Relaxed structures from a DFT study of these cases:
- tetrakis(dimethylamido)zirconium adsorbed on a full inhibitor layer of aniline (bound by aniline → C6H6N* + ½ H2; 4.5 per nm²) on bare TiN(100)
- the reaction Zr(NMe2)4 → C8H23N4Zr* + H* (by C-H scission, on the surface's metal atoms; Zr(NMe2)4 = tetrakis(dimethylamido)zirconium) at a full inhibitor layer of aniline (bound by aniline → C6H6N* + ½ H2; 4.5 per nm²) on bare TiN(100)
- the reaction [C6H6N]* + Zr(NMe2)4 → NMe2* + [C6H6N]Zr(NMe2)3 (Zr(NMe2)4 = tetrakis(dimethylamido)zirconium) at a full inhibitor layer of aniline (bound by aniline → C6H6N* + ½ H2; 4.5 per nm²) on bare TiN(100)
- tetrakis(dimethylamido)zirconium adsorbed on a full inhibitor layer of aniline (bound by aniline → C6H6N* + ½ H2; 4.5 per nm²), less one molecule per cell, on bare TiN(100)
- the reaction [C6H6N]* + Zr(NMe2)4 → NMe2* + [C6H6N]Zr(NMe2)3* (Zr(NMe2)4 = tetrakis(dimethylamido)zirconium) at a full inhibitor layer of aniline (bound by aniline → C6H6N* + ½ H2; 4.5 per nm²), less one molecule per cell, on bare TiN(100)

They can include metastable forms and reference structures, such as a clean host or a free molecule. Learned potentials proposed many of the starting structures, and made any amorphous part.

A slab (C56H72N92Ti80Zr), relaxed in r2SCAN+rVV10 with the first 80 atoms held:
301
Lattice="13.3585 0 0 0 13.3585 0 0 0 32.5" pbc="T T F"
N 0 0 6
N 6.679 0 6
Ti 4.676 0.668 6
Ti 11.355 0.668 6
N 2.672 1.336 6
N 9.351 1.336 6
Ti 0.668 2.004 6
Ti 7.347 2.004 6
N 5.343 2.672 6
N 12.023 2.672 6
Ti 3.34 3.34 6
Ti 10.019 3.34 6
N 1.336 4.008 6
N 8.015 4.008 6
Ti 6.011 4.676 6
Ti 12.691 4.676 6
N 4.008 5.343 6
N 10.687 5.343 6
Ti 2.004 6.011 6
Ti 8.683 6.011 6
N 0 6.679 6
N 6.679 6.679 6
Ti 4.676 7.347 6
Ti 11.355 7.347 6
N 2.672 8.015 6
N 9.351 8.015 6
Ti 0.668 8.683 6
Ti 7.347 8.683 6
N 5.343 9.351 6
N 12.023 9.351 6
Ti 3.34 10.019 6
Ti 10.019 10.019 6
N 1.336 10.687 6
N 8.015 10.687 6
Ti 6.011 11.355 6
Ti 12.691 11.355 6
N 4.008 12.023 6
N 10.687 12.023 6
Ti 2.004 12.691 6
Ti 8.683 12.691 6
Ti 0 0 8.112
Ti 6.679 0 8.112
N 4.676 0.668 8.112
N 11.355 0.668 8.112
Ti 2.672 1.336 8.112
Ti 9.351 1.336 8.112
N 0.668 2.004 8.112
N 7.347 2.004 8.112
Ti 5.343 2.672 8.112
Ti 12.023 2.672 8.112
N 3.34 3.34 8.112
N 10.019 3.34 8.112
Ti 1.336 4.008 8.112
Ti 8.015 4.008 8.112
N 6.011 4.676 8.112
N 12.691 4.676 8.112
Ti 4.008 5.343 8.112
Ti 10.687 5.343 8.112
N 2.004 6.011 8.112
N 8.683 6.011 8.112
Ti 0 6.679 8.112
Ti 6.679 6.679 8.112
N 4.676 7.347 8.112
N 11.355 7.347 8.112
Ti 2.672 8.015 8.112
Ti 9.351 8.015 8.112
N 0.668 8.683 8.112
N 7.347 8.683 8.112
Ti 5.343 9.351 8.112
Ti 12.023 9.351 8.112
N 3.34 10.019 8.112
N 10.019 10.019 8.112
Ti 1.336 10.687 8.112
Ti 8.015 10.687 8.112
N 6.011 11.355 8.112
N 12.691 11.355 8.112
Ti 4.008 12.023 8.112
Ti 10.687 12.023 8.112
N 2.004 12.691 8.112
N 8.683 12.691 8.112
Ti 4.699 0.65 10.222
Ti 11.378 0.651 10.223
N 2.678 1.329 10.237
N 9.357 1.329 10.238
Ti 0.67 2.003 10.23
Ti 7.349 2.003 10.231
N 5.338 2.679 10.242
N 12.017 2.678 10.241
Ti 3.312 3.355 10.223
Ti 9.99 3.355 10.224
Ti 6.056 4.688 10.231
Ti 12.735 4.687 10.23
N 4.008 5.343 10.249
N 10.687 5.343 10.249
Ti 1.962 6.003 10.221
Ti 8.64 6.003 10.222
Ti 4.7 7.33 10.222
Ti 11.379 7.33 10.221
N 2.678 8.008 10.237
N 9.357 8.008 10.238
Ti 0.67 8.683 10.23
Ti 7.349 8.682 10.23
N 5.338 9.358 10.242
N 12.017 9.358 10.242
Ti 3.312 10.034 10.222
Ti 9.991 10.034 10.222
Ti 6.056 11.366 10.23
Ti 12.735 11.367 10.231
N 4.007 12.022 10.248
N 10.687 12.022 10.249
Ti 1.961 12.682 10.222
Ti 8.64 12.683 10.222
N 6.677 0.007 10.258
N 13.356 0.007 10.258
N 1.338 4.001 10.254
N 8.017 4.001 10.255
N 6.677 6.686 10.259
N 13.357 6.686 10.257
N 1.338 10.681 10.255
N 8.018 10.68 10.254
Ti 2.663 1.342 12.223
Ti 9.34 1.341 12.227
Ti 5.351 2.663 12.224
Ti 12.031 2.662 12.223
Ti 4.001 5.345 12.238
Ti 10.682 5.346 12.24
Ti 2.665 8.021 12.222
Ti 9.344 8.02 12.223
Ti 5.352 9.342 12.223
Ti 12.03 9.342 12.224
Ti 4.001 12.024 12.238
Ti 10.681 12.025 12.238
N 4.645 0.668 12.327
N 11.325 0.668 12.329
N 0.671 2.006 12.331
N 7.349 2.005 12.334
N 3.36 3.332 12.337
N 10.04 3.332 12.336
N 6.005 4.679 12.345
N 12.686 4.679 12.339
N 2.016 6.016 12.326
N 8.695 6.016 12.329
N 4.647 7.347 12.329
N 11.326 7.348 12.327
N 0.672 8.686 12.332
N 7.351 8.685 12.333
N 3.361 10.01 12.337
N 10.04 10.01 12.336
N 6.005 11.357 12.341
N 12.684 11.358 12.345
N 2.015 12.694 12.326
N 8.694 12.695 12.326
Ti 1.369 4.002 12.538
Ti 8.049 4.004 12.538
Ti 6.651 6.671 12.526
Ti 13.332 6.671 12.518
Ti 1.37 10.679 12.539
Ti 8.05 10.68 12.536
Ti 6.649 13.347 12.523
Ti 13.331 13.347 12.522
H 2.855 1.759 14.434
H 9.592 1.787 14.415
N 6.576 0.162 14.491
N 13.275 0.18 14.49
N 1.425 4.04 14.502
N 8.108 4.033 14.503
N 6.589 6.865 14.496
N 13.265 6.856 14.485
H 2.822 8.412 14.45
H 9.502 8.415 14.456
N 1.435 10.723 14.503
N 8.119 10.731 14.497
H 5.149 4.607 14.619
H 11.814 4.604 14.567
H 5.167 11.237 14.605
H 11.867 11.261 14.639
H 0.471 0.99 14.764
H 7.129 0.968 14.778
H 1.03 4.924 14.821
H 7.711 4.91 14.836
H 0.47 7.653 14.779
H 7.15 7.669 14.776
H 1.055 11.614 14.818
H 7.737 11.624 14.807
C 2.471 2.039 15.414
C 9.153 2.018 15.385
C 2.452 8.712 15.429
C 9.141 8.728 15.434
C 11.86 5.145 15.507
C 5.218 11.785 15.541
C 1.764 3.248 15.566
C 8.426 3.214 15.552
C 5.207 5.157 15.554
C 12.605 6.34 15.576
C 5.943 6.358 15.6
C 1.764 9.934 15.572
C 8.455 9.951 15.57
C 11.914 11.824 15.566
C 5.932 12.998 15.59
C 12.634 13.035 15.599
H 3.324 0.303 16.327
H 10.009 0.27 16.273
H 3.29 6.977 16.358
H 9.978 6.998 16.373
C 2.795 1.233 16.494
C 9.457 1.184 16.451
C 2.771 7.914 16.517
C 9.464 7.939 16.528
H 10.776 3.644 16.576
C 11.299 4.588 16.648
H 4.19 10.265 16.637
H 4.149 3.66 16.652
C 4.665 4.609 16.708
H 10.863 10.334 16.683
C 4.688 11.224 16.694
C 11.369 11.29 16.726
C 6.031 0.287 16.838
C 12.736 0.344 16.837
C 6.056 7.007 16.848
C 12.713 6.97 16.833
H 6.545 1.239 16.892
H 13.264 1.29 16.879
C 8.054 3.548 16.874
C 1.432 3.626 16.887
H 6.594 7.947 16.904
H 13.262 7.904 16.904
C 1.444 10.33 16.891
C 8.139 10.357 16.886
H 7.513 4.473 17.046
H 0.904 4.561 17.047
H 0.936 11.276 17.043
H 7.629 11.303 17.032
C 9.069 1.529 17.74
C 2.459 1.627 17.784
C 2.441 8.323 17.804
C 9.141 8.358 17.814
C 8.374 2.722 17.937
C 4.806 5.249 17.935
C 11.433 5.213 17.883
C 4.822 11.861 17.923
C 11.493 11.954 17.942
C 1.786 2.834 17.966
C 12.142 6.41 17.961
C 5.499 6.457 17.99
C 1.784 9.541 17.976
C 8.483 9.577 17.976
C 5.491 13.082 17.981
C 12.179 13.166 17.984
H 9.302 0.875 18.57
H 2.719 1 18.627
H 2.698 7.701 18.653
H 9.405 7.745 18.669
H 4.381 4.81 18.83
H 11 4.772 18.773
H 4.409 11.409 18.817
H 11.057 11.532 18.839
H 5.593 0.248 18.925
H 12.276 0.349 18.919
H 8.058 3.006 18.935
H 12.242 6.917 18.917
H 5.608 6.982 18.933
H 1.527 3.163 18.966
H 1.53 9.886 18.973
H 8.23 9.933 18.97
H 8.016 5.862 19.327
H 12.395 9.218 19.312
H 12.783 3.524 19.985
H 9.04 4.675 20.146
H 10.811 9.348 20.079
H 0.126 5.118 20.261
C 8.373 5.523 20.311
C 11.88 9.257 20.284
H 7.773 8.145 20.449
H 0.808 7.815 20.518
C 12.989 4.281 20.758
H 12.213 10.176 20.789
H 7.491 5.163 20.868
N 9.066 6.569 21.026
N 12.141 8.086 21.086
H 10.784 2.842 21.31
N 11.773 4.711 21.405
C 8.201 7.684 21.351
C 0.184 7.934 21.417
H 0.34 3.834 21.473
Zr 10.967 6.567 21.805
H 8.753 8.461 21.892
C 11.087 3.606 22.044
H 0.344 7.04 22.037
H 7.359 7.375 21.991
H 0.571 8.794 21.983
H 10.174 3.948 22.546
H 11.71 3.11 22.803
H 8.936 5.717 23.901
N 10.735 6.799 23.852
H 12.448 7.972 24.163
C 9.649 6.187 24.585
C 11.641 7.502 24.732
H 9.092 6.928 25.179
H 10.003 5.414 25.285
H 11.13 8.297 25.295
H 12.101 6.828 25.472

A slab (C56H72N92Ti80Zr), relaxed in r2SCAN+rVV10 with the first 80 atoms held:
301
Lattice="13.3585 0 0 0 13.3585 0 0 0 32.5" pbc="T T F"
N 0 0 6
N 6.679 0 6
Ti 4.676 0.668 6
Ti 11.355 0.668 6
N 2.672 1.336 6
N 9.351 1.336 6
Ti 0.668 2.004 6
Ti 7.347 2.004 6
N 5.343 2.672 6
N 12.023 2.672 6
Ti 3.34 3.34 6
Ti 10.019 3.34 6
N 1.336 4.008 6
N 8.015 4.008 6
Ti 6.011 4.676 6
Ti 12.691 4.676 6
N 4.008 5.343 6
N 10.687 5.343 6
Ti 2.004 6.011 6
Ti 8.683 6.011 6
N 0 6.679 6
N 6.679 6.679 6
Ti 4.676 7.347 6
Ti 11.355 7.347 6
N 2.672 8.015 6
N 9.351 8.015 6
Ti 0.668 8.683 6
Ti 7.347 8.683 6
N 5.343 9.351 6
N 12.023 9.351 6
Ti 3.34 10.019 6
Ti 10.019 10.019 6
N 1.336 10.687 6
N 8.015 10.687 6
Ti 6.011 11.355 6
Ti 12.691 11.355 6
N 4.008 12.023 6
N 10.687 12.023 6
Ti 2.004 12.691 6
Ti 8.683 12.691 6
Ti 0 0 8.112
Ti 6.679 0 8.112
N 4.676 0.668 8.112
N 11.355 0.668 8.112
Ti 2.672 1.336 8.112
Ti 9.351 1.336 8.112
N 0.668 2.004 8.112
N 7.347 2.004 8.112
Ti 5.343 2.672 8.112
Ti 12.023 2.672 8.112
N 3.34 3.34 8.112
N 10.019 3.34 8.112
Ti 1.336 4.008 8.112
Ti 8.015 4.008 8.112
N 6.011 4.676 8.112
N 12.691 4.676 8.112
Ti 4.008 5.343 8.112
Ti 10.687 5.343 8.112
N 2.004 6.011 8.112
N 8.683 6.011 8.112
Ti 0 6.679 8.112
Ti 6.679 6.679 8.112
N 4.676 7.347 8.112
N 11.355 7.347 8.112
Ti 2.672 8.015 8.112
Ti 9.351 8.015 8.112
N 0.668 8.683 8.112
N 7.347 8.683 8.112
Ti 5.343 9.351 8.112
Ti 12.023 9.351 8.112
N 3.34 10.019 8.112
N 10.019 10.019 8.112
Ti 1.336 10.687 8.112
Ti 8.015 10.687 8.112
N 6.011 11.355 8.112
N 12.691 11.355 8.112
Ti 4.008 12.023 8.112
Ti 10.687 12.023 8.112
N 2.004 12.691 8.112
N 8.683 12.691 8.112
Ti 4.7 0.651 10.222
Ti 11.378 0.651 10.223
N 2.678 1.329 10.237
N 9.357 1.33 10.238
Ti 0.67 2.003 10.231
Ti 7.35 2.003 10.233
N 5.338 2.678 10.242
N 12.017 2.677 10.241
Ti 3.311 3.355 10.223
Ti 9.99 3.354 10.224
Ti 6.056 4.687 10.231
Ti 12.736 4.686 10.23
N 4.008 5.343 10.249
N 10.687 5.343 10.249
Ti 1.961 6.004 10.222
Ti 8.64 6.004 10.222
Ti 4.701 7.33 10.222
Ti 11.379 7.33 10.222
N 2.678 8.009 10.238
N 9.357 8.009 10.238
Ti 0.67 8.683 10.231
Ti 7.35 8.682 10.232
N 5.338 9.357 10.242
N 12.017 9.357 10.242
Ti 3.311 10.034 10.223
Ti 9.991 10.034 10.223
Ti 6.056 11.365 10.23
Ti 12.735 11.365 10.23
N 4.007 12.022 10.249
N 10.687 12.022 10.249
Ti 1.961 12.683 10.222
Ti 8.64 12.684 10.222
N 6.677 0.006 10.259
N 13.356 0.006 10.259
N 1.339 4.002 10.255
N 8.018 4.002 10.256
N 6.677 6.686 10.26
N 13.356 6.686 10.258
N 1.339 10.681 10.256
N 8.018 10.681 10.255
Ti 2.663 1.342 12.224
Ti 9.341 1.342 12.227
Ti 5.353 2.663 12.225
Ti 12.032 2.663 12.224
Ti 4.002 5.345 12.239
Ti 10.681 5.346 12.239
Ti 2.664 8.022 12.224
Ti 9.343 8.021 12.225
Ti 5.353 9.342 12.224
Ti 12.032 9.343 12.225
Ti 4.001 12.024 12.238
Ti 10.681 12.025 12.239
N 4.645 0.669 12.326
N 11.326 0.669 12.328
N 0.672 2.007 12.328
N 7.349 2.006 12.331
N 3.36 3.332 12.336
N 10.041 3.332 12.334
N 6.005 4.68 12.343
N 12.686 4.679 12.339
N 2.016 6.016 12.324
N 8.695 6.016 12.326
N 4.646 7.348 12.327
N 11.325 7.348 12.326
N 0.672 8.686 12.329
N 7.351 8.686 12.33
N 3.361 10.01 12.336
N 10.041 10.011 12.335
N 6.005 11.358 12.34
N 12.684 11.358 12.343
N 2.016 12.695 12.324
N 8.694 12.695 12.324
Ti 1.369 4.003 12.535
Ti 8.049 4.005 12.534
Ti 6.65 6.669 12.523
Ti 13.331 6.669 12.517
Ti 1.369 10.681 12.536
Ti 8.05 10.682 12.533
Ti 6.649 13.346 12.519
Ti 13.331 13.347 12.518
H 2.87 1.768 14.434
H 9.599 1.796 14.419
H 9.531 8.431 14.449
N 6.579 0.168 14.487
N 13.281 0.185 14.486
N 1.427 4.042 14.5
N 8.108 4.037 14.499
N 6.591 6.867 14.492
N 13.267 6.859 14.483
H 2.833 8.422 14.452
N 1.43 10.723 14.501
N 8.117 10.729 14.494
H 5.139 4.614 14.621
H 11.81 4.607 14.578
H 5.15 11.252 14.604
H 11.851 11.277 14.64
H 0.483 0.991 14.759
H 7.137 0.972 14.774
H 1.03 4.924 14.821
H 7.711 4.916 14.829
H 0.471 7.657 14.773
H 7.156 7.669 14.771
H 1.045 11.613 14.815
H 7.729 11.618 14.809
C 2.481 2.045 15.413
C 9.161 2.03 15.388
C 2.459 8.72 15.43
C 9.155 8.731 15.426
C 11.867 5.149 15.518
C 5.212 11.798 15.541
C 8.431 3.224 15.552
C 1.77 3.252 15.565
C 5.205 5.164 15.556
C 12.614 6.342 15.58
C 5.948 6.361 15.599
C 1.764 9.937 15.571
C 8.457 9.946 15.565
C 11.905 11.842 15.566
C 5.938 13.005 15.589
C 12.636 13.046 15.596
H 3.342 0.313 16.328
H 10.021 0.288 16.284
H 3.308 6.991 16.362
H 10.006 7.006 16.362
C 2.808 1.241 16.494
C 9.467 1.202 16.458
C 2.782 7.925 16.519
C 9.479 7.939 16.518
H 10.79 3.65 16.598
H 4.178 10.285 16.64
H 4.147 3.67 16.659
C 4.668 4.617 16.713
C 11.316 4.593 16.665
H 10.838 10.366 16.685
C 4.685 11.239 16.697
C 11.355 11.315 16.726
C 6.049 0.29 16.838
C 12.746 0.356 16.833
C 6.069 7.009 16.846
C 12.733 6.975 16.834
H 6.573 1.237 16.891
H 13.284 1.296 16.873
C 1.435 3.628 16.886
C 8.057 3.563 16.872
H 6.612 7.946 16.898
H 13.281 7.908 16.899
C 1.439 10.332 16.889
C 8.129 10.343 16.881
H 7.513 4.486 17.04
H 0.904 4.561 17.045
H 0.924 11.275 17.04
H 7.61 11.284 17.029
C 9.079 1.552 17.746
C 2.467 1.632 17.784
C 2.449 8.334 17.806
C 9.144 8.348 17.804
C 8.38 2.742 17.938
C 11.462 5.218 17.897
C 4.818 5.256 17.939
C 4.831 11.872 17.926
C 11.484 11.982 17.941
C 1.79 2.837 17.965
C 12.171 6.416 17.969
C 5.516 6.461 17.99
C 1.785 9.548 17.976
C 8.475 9.561 17.969
C 5.512 13.087 17.982
C 12.183 13.186 17.981
H 9.315 0.902 18.579
H 2.727 1.006 18.627
H 2.71 7.714 18.655
H 9.407 7.732 18.658
H 4.396 4.817 18.836
H 11.038 4.778 18.792
H 4.42 11.422 18.821
H 11.042 11.567 18.838
H 5.625 0.248 18.928
H 12.286 0.37 18.915
H 8.064 3.03 18.935
H 12.279 6.925 18.922
H 5.634 6.984 18.934
H 1.527 3.165 18.964
H 1.529 9.892 18.972
H 8.214 9.908 18.964
H 8.093 5.813 19.275
H 12.4 9.243 19.27
H 10.795 9.38 19.991
H 12.821 3.607 20.055
H 9.14 4.676 20.134
C 11.858 9.299 20.227
C 8.435 5.497 20.273
H 0.15 5.201 20.364
H 7.702 8.079 20.382
H 0.789 7.857 20.568
H 12.173 10.23 20.722
C 13.008 4.355 20.841
H 7.553 5.105 20.806
N 9.062 6.577 21
N 12.101 8.147 21.061
H 10.815 2.888 21.333
C 8.129 7.644 21.298
C 0.134 8.01 21.44
N 11.778 4.768 21.473
H 0.35 3.903 21.563
Zr 10.952 6.631 21.812
H 7.288 7.291 21.915
H 8.624 8.451 21.85
H 0.502 8.891 21.987
C 11.09 3.649 22.081
H 0.273 7.142 22.103
H 10.159 3.974 22.562
H 11.7 3.152 22.851
N 10.675 6.994 23.834
H 9.115 5.591 23.968
H 12.121 8.498 24.053
C 9.69 6.268 24.607
C 11.389 7.949 24.651
H 8.97 6.95 25.086
H 10.708 8.688 25.102
H 10.148 5.665 25.406
H 11.928 7.462 25.479

A slab (C48H48N88Ti80), relaxed in r2SCAN+rVV10 with the first 80 atoms held:
264
Lattice="13.3585 0 0 0 13.3585 0 0 0 27.5" pbc="T T F"
N 0 0 6
N 6.679 0 6
Ti 4.676 0.668 6
Ti 11.355 0.668 6
N 2.672 1.336 6
N 9.351 1.336 6
Ti 0.668 2.004 6
Ti 7.347 2.004 6
N 5.343 2.672 6
N 12.023 2.672 6
Ti 3.34 3.34 6
Ti 10.019 3.34 6
N 1.336 4.008 6
N 8.015 4.008 6
Ti 6.011 4.676 6
Ti 12.691 4.676 6
N 4.008 5.343 6
N 10.687 5.343 6
Ti 2.004 6.011 6
Ti 8.683 6.011 6
N 0 6.679 6
N 6.679 6.679 6
Ti 4.676 7.347 6
Ti 11.355 7.347 6
N 2.672 8.015 6
N 9.351 8.015 6
Ti 0.668 8.683 6
Ti 7.347 8.683 6
N 5.343 9.351 6
N 12.023 9.351 6
Ti 3.34 10.019 6
Ti 10.019 10.019 6
N 1.336 10.687 6
N 8.015 10.687 6
Ti 6.011 11.355 6
Ti 12.691 11.355 6
N 4.008 12.023 6
N 10.687 12.023 6
Ti 2.004 12.691 6
Ti 8.683 12.691 6
Ti 0 0 8.112
Ti 6.679 0 8.112
N 4.676 0.668 8.112
N 11.355 0.668 8.112
Ti 2.672 1.336 8.112
Ti 9.351 1.336 8.112
N 0.668 2.004 8.112
N 7.347 2.004 8.112
Ti 5.343 2.672 8.112
Ti 12.023 2.672 8.112
N 3.34 3.34 8.112
N 10.019 3.34 8.112
Ti 1.336 4.008 8.112
Ti 8.015 4.008 8.112
N 6.011 4.676 8.112
N 12.691 4.676 8.112
Ti 4.008 5.343 8.112
Ti 10.687 5.343 8.112
N 2.004 6.011 8.112
N 8.683 6.011 8.112
Ti 0 6.679 8.112
Ti 6.679 6.679 8.112
N 4.676 7.347 8.112
N 11.355 7.347 8.112
Ti 2.672 8.015 8.112
Ti 9.351 8.015 8.112
N 0.668 8.683 8.112
N 7.347 8.683 8.112
Ti 5.343 9.351 8.112
Ti 12.023 9.351 8.112
N 3.34 10.019 8.112
N 10.019 10.019 8.112
Ti 1.336 10.687 8.112
Ti 8.015 10.687 8.112
N 6.011 11.355 8.112
N 12.691 11.355 8.112
Ti 4.008 12.023 8.112
Ti 10.687 12.023 8.112
N 2.004 12.691 8.112
N 8.683 12.691 8.112
Ti 4.699 0.651 10.223
Ti 11.382 0.65 10.22
N 2.677 1.326 10.238
N 9.358 1.332 10.242
Ti 0.672 1.999 10.226
Ti 7.349 2.002 10.233
N 5.338 2.676 10.24
N 12.018 2.678 10.243
Ti 3.312 3.354 10.223
Ti 9.992 3.355 10.225
Ti 6.053 4.682 10.221
Ti 12.735 4.688 10.23
N 10.69 5.343 10.247
Ti 1.963 6.004 10.226
Ti 8.65 6.009 10.218
N 6.677 6.687 10.247
Ti 4.694 7.328 10.213
Ti 11.378 7.333 10.237
N 2.676 8.01 10.247
N 9.361 8.009 10.243
Ti 0.666 8.68 10.244
Ti 7.362 8.684 10.221
N 5.34 9.358 10.235
N 12.018 9.356 10.242
Ti 3.306 10.039 10.224
Ti 9.997 10.03 10.224
Ti 6.055 11.372 10.22
Ti 12.732 11.362 10.23
N 4.005 12.023 10.241
N 10.687 12.023 10.246
Ti 1.961 12.68 10.227
Ti 8.643 12.687 10.222
N 6.679 0.008 10.259
N 13.356 0.003 10.26
N 1.339 4 10.256
N 8.019 4.002 10.25
N 4.007 5.342 10.252
N -0.001 6.684 10.266
N 1.335 10.68 10.262
N 8.021 10.684 10.251
Ti 2.662 1.332 12.232
Ti 9.343 1.347 12.228
Ti 5.352 2.666 12.222
Ti 12.031 2.665 12.227
Ti 10.68 5.348 12.237
Ti 2.679 8.027 12.233
Ti 5.357 9.342 12.207
Ti 12.034 9.341 12.231
Ti 4.004 12.02 12.229
Ti 10.683 12.034 12.244
N 4.654 0.667 12.329
N 11.321 0.671 12.319
N 0.673 1.996 12.312
N 7.346 2.008 12.349
N 3.365 3.328 12.327
N 10.035 3.335 12.349
N 5.997 4.679 12.316
N 12.687 4.669 12.339
Ti 4.008 5.345 12.256
N 2.025 6.009 12.334
N 8.69 6.024 12.316
N 4.648 7.355 12.299
Ti 9.336 8.023 12.261
N 7.35 8.688 12.302
N 3.366 10.012 12.347
N 10.043 10.024 12.316
N 6.013 11.354 12.314
N 12.675 11.353 12.339
N 2.015 12.693 12.347
N 8.693 12.698 12.335
N 11.342 7.345 12.356
N 0.675 8.679 12.36
Ti 13.316 0.009 12.545
Ti 1.377 3.979 12.525
Ti 8.036 4.019 12.515
Ti 13.341 6.637 12.545
Ti 6.665 6.675 12.451
Ti 8.046 10.689 12.498
Ti 6.652 13.344 12.517
Ti 1.334 10.687 12.551
H 9.959 8.682 14.263
H 4.882 11.297 14.305
H 3.117 1.752 14.361
N 6.475 6.867 14.417
N 6.562 0.037 14.511
N 13.136 0.264 14.487
N 1.423 3.866 14.478
N 7.997 4.233 14.461
N 0.019 6.627 14.539
N 8.066 10.567 14.472
N 1.38 10.808 14.513
H 11.288 11.643 14.506
H 9.244 1.889 14.561
H 11.601 4.591 14.558
H 12.661 9.105 14.634
H 7.633 5.164 14.691
H 6.884 7.753 14.706
H 0.467 0.936 14.821
H 0.992 4.709 14.848
H 2.061 11.52 14.77
H 7.171 0.758 14.895
H 0.672 7.34 14.86
H 7.559 11.327 14.918
H 5.537 4.456 14.993
C 9.219 8.505 15.045
C 5.364 6.591 15.187
C 2.582 1.888 15.301
C 8.297 9.537 15.341
C 4.982 11.711 15.303
C 4.958 5.267 15.421
C 11.345 12.242 15.414
C 8.847 2.236 15.514
C 1.756 3.012 15.49
C 11.867 4.98 15.538
C 5.876 12.781 15.526
C 12.302 13.267 15.519
C 8.197 3.479 15.576
C 12.801 6.03 15.64
H 10.115 6.655 15.649
H 4.94 8.651 15.615
C 12.964 9.533 15.587
C 0.69 10.425 15.636
C 4.629 7.627 15.795
C 9.393 7.423 15.9
H 3.624 10.287 16.131
H 3.547 0.193 16.164
C 3.96 4.999 16.349
C 2.911 1.044 16.354
H 9.948 10.983 16.425
C 4.316 11.09 16.352
H 9.59 0.543 16.549
C 10.632 11.814 16.526
C 9.094 1.493 16.649
H 10.634 3.563 16.556
H 3.75 3.971 16.606
C 7.621 9.453 16.579
C 11.325 4.386 16.669
C 3.587 7.348 16.666
H 11.438 8.503 16.666
C 12.284 9.171 16.737
C 12.427 0.539 16.775
C 1.316 3.256 16.81
H 6.931 10.246 16.849
H 13.124 1.359 16.868
C 7.781 3.925 16.85
H 7.262 4.874 16.92
C 13.175 6.424 16.942
C 1.035 10.948 16.9
C 6.057 13.182 16.87
H 0.697 4.122 16.994
C 3.264 6.026 16.971
H 1.817 11.696 16.957
H 6.72 0.654 17.079
H 0.56 7.201 17.052
C 8.688 7.342 17.091
H 3.044 8.166 17.132
C 7.816 8.378 17.428
C 2.469 1.308 17.643
H 2.488 5.798 17.689
C 4.521 11.491 17.665
H 8.843 6.502 17.756
C 10.83 12.396 17.771
C 11.725 0.099 17.88
C 8.708 1.959 17.901
C 1.685 2.439 17.861
C 11.667 4.83 17.942
C 5.405 12.543 17.908
C 8.042 3.18 17.987
C 12.673 9.654 17.979
C 0.369 10.557 18.047
C 12.6 5.855 18.066
H 7.27 8.344 18.364
H 2.745 0.651 18.458
H 3.998 11 18.477
H 10.289 12.029 18.635
H 11.878 0.593 18.833
H 8.915 1.371 18.787
H 11.224 4.367 18.815
H 1.333 2.677 18.859
H 12.134 9.358 18.871
H 5.578 12.883 18.923
H 7.718 3.557 18.951
H 12.9 6.209 19.046
H 0.658 10.99 18.998
